Relaxed structures: Si0.9375Ge0.0625/Si on Si0.90625Ge0.09375(110)

Each layer is strained to the substrate's lattice, and an alloy is one quasirandom cell.

Bulk Si0.9375Ge0.0625, strained in its (110) plane (2 Ge and 30 Si atoms), relaxed in r2SCAN+rVV10:
32
Lattice="7.7103 0 0 0 10.904 0 0 0 7.694" pbc="T T T"
Si 3.855 0.003 0.965
Si 1.931 4.086 0.965
Si 5.779 4.084 0.965
Si 0.004 5.427 0.986
Si 3.852 5.448 0.962
Si 1.931 9.546 0.965
Si 5.779 9.545 0.965
Si 0.001 10.902 0.961
Si 0.004 1.368 2.882
Si 3.852 1.368 2.882
Si 1.932 2.725 2.881
Si 5.779 2.72 2.886
Si 0.003 6.81 2.882
Si 3.852 6.811 2.882
Si 1.928 8.177 2.885
Si 5.782 8.158 2.862
Si 0.024 0.018 4.809
Si 3.832 0.023 4.805
Si 1.931 4.086 4.805
Si 5.78 4.085 4.805
Si 0 5.433 4.786
Si 3.856 5.453 4.808
Si 1.931 9.547 4.806
Ge 5.779 9.547 4.805
Si 0.004 1.368 6.736
Si 3.852 1.369 6.736
Si 1.927 2.731 6.736
Si 5.783 2.725 6.732
Ge 0.003 6.811 6.736
Si 3.852 6.812 6.736
Si 1.95 8.197 6.733
Si 5.759 8.178 6.755

Bulk Si, strained in its (110) plane (Si), relaxed in r2SCAN+rVV10:
{"group": "Imma", "cell": {"a": 3.833, "b": 3.855, "c": 5.452}, "sites": [["Si", "4e", 0, 0.25, 0.1247]]}

A superlattice of the two layers (4 Ge and 124 Si atoms), relaxed in r2SCAN:
128
Lattice="7.7103 0 0 0 10.904 0 0 0 30.7184" pbc="T T T"
Si 1.928 4.091 0.958
Si 5.783 4.09 0.965
Si 0.002 5.447 0.957
Si 3.853 5.449 0.962
Si 1.927 9.541 0.967
Si 5.783 9.54 0.958
Si 0 10.901 0.969
Si 3.855 10.899 0.967
Si 0.004 1.371 2.883
Si 3.851 1.37 2.878
Si 1.93 2.731 2.877
Si 5.78 2.723 2.883
Si 0.004 6.81 2.872
Si 3.851 6.81 2.882
Si 1.928 8.177 2.887
Si 5.782 8.156 2.857
Si 0.025 0.021 4.808
Si 3.83 0.027 4.803
Si 1.931 4.087 4.802
Si 5.779 4.085 4.803
Si 0 5.432 4.778
Si 3.856 5.452 4.808
Si 1.931 9.549 4.805
Ge 5.779 9.549 4.801
Si 0.004 1.37 6.734
Si 3.852 1.371 6.733
Si 1.927 2.732 6.733
Si 5.783 2.726 6.73
Ge 0.003 6.811 6.731
Si 3.851 6.812 6.734
Si 1.952 8.198 6.732
Si 5.758 8.179 6.753
Si 0.001 0 8.653
Si 3.854 0.005 8.656
Si 1.931 4.086 8.656
Si 5.779 4.084 8.656
Si 0.003 5.427 8.676
Si 3.852 5.447 8.654
Si 1.931 9.548 8.657
Si 5.779 9.547 8.657
Si 0.004 1.37 10.572
Si 3.851 1.37 10.571
Si 1.931 2.727 10.572
Si 5.779 2.721 10.575
Si 0.003 6.811 10.572
Si 3.852 6.812 10.572
Si 1.928 8.178 10.575
Si 5.782 8.158 10.553
Si 0.025 0.021 12.498
Si 3.83 0.027 12.495
Si 1.931 4.087 12.495
Si 5.779 4.085 12.494
Si 0 5.432 12.475
Si 3.856 5.453 12.498
Si 1.931 9.549 12.494
Ge 5.779 9.549 12.497
Si 0.004 1.372 14.423
Si 3.851 1.373 14.423
Si 1.928 2.735 14.426
Si 5.783 2.727 14.42
Ge 0.004 6.81 14.428
Si 3.851 6.811 14.426
Si 1.952 8.199 14.421
Si 5.758 8.179 14.45
Si 0 0 16.339
Si 3.855 0.008 16.345
Si 5.779 4.084 16.347
Si 3.854 5.448 16.347
Si 1.932 9.549 16.345
Si 1.931 4.084 16.354
Si 0.002 5.429 16.376
Si 5.779 9.549 16.353
Si -0.001 1.362 18.261
Si 3.856 1.364 18.266
Si 1.928 2.719 18.267
Si 5.782 2.721 18.265
Si 0 6.816 18.272
Si 3.856 6.817 18.262
Si 1.928 8.176 18.26
Si 5.782 8.177 18.267
Si 1.927 4.089 20.181
Si 5.783 4.09 20.181
Si 0 5.449 20.186
Si 3.855 5.449 20.179
Si 1.928 9.542 20.179
Si 5.783 9.542 20.183
Si 0 10.901 20.18
Si 3.855 10.9 20.181
Si 0 1.364 22.097
Si 3.855 1.364 22.098
Si 1.928 2.723 22.098
Si 5.783 2.723 22.097
Si 0 6.816 22.1
Si 3.855 6.816 22.097
Si 1.928 8.175 22.097
Si 5.783 8.175 22.098
Si 1.928 4.09 24.015
Si 5.783 4.09 24.015
Si 0 5.449 24.015
Si 3.855 5.449 24.014
Si 1.928 9.542 24.014
Si 5.783 9.542 24.014
Si 0 10.901 24.014
Si 3.855 10.901 24.015
Si 0 1.364 25.932
Si 3.855 1.364 25.932
Si 1.928 2.723 25.931
Si 5.783 2.723 25.932
Si 0 6.816 25.931
Si 3.855 6.816 25.931
Si 1.928 8.175 25.931
Si 5.783 8.175 25.929
Si 1.927 4.089 27.848
Si 5.783 4.09 27.849
Si 0 5.449 27.847
Si 3.855 5.449 27.848
Si 1.928 9.542 27.849
Si 5.783 9.542 27.845
Si 0 10.901 27.849
Si 3.855 10.901 27.848
Si -0.001 1.362 29.768
Si 3.856 1.362 29.767
Si 1.927 2.72 29.764
Si 5.783 2.723 29.767
Si 0 6.818 29.76
Si 3.855 6.817 29.764
Si 1.927 8.175 29.766
Si 5.783 8.175 29.76
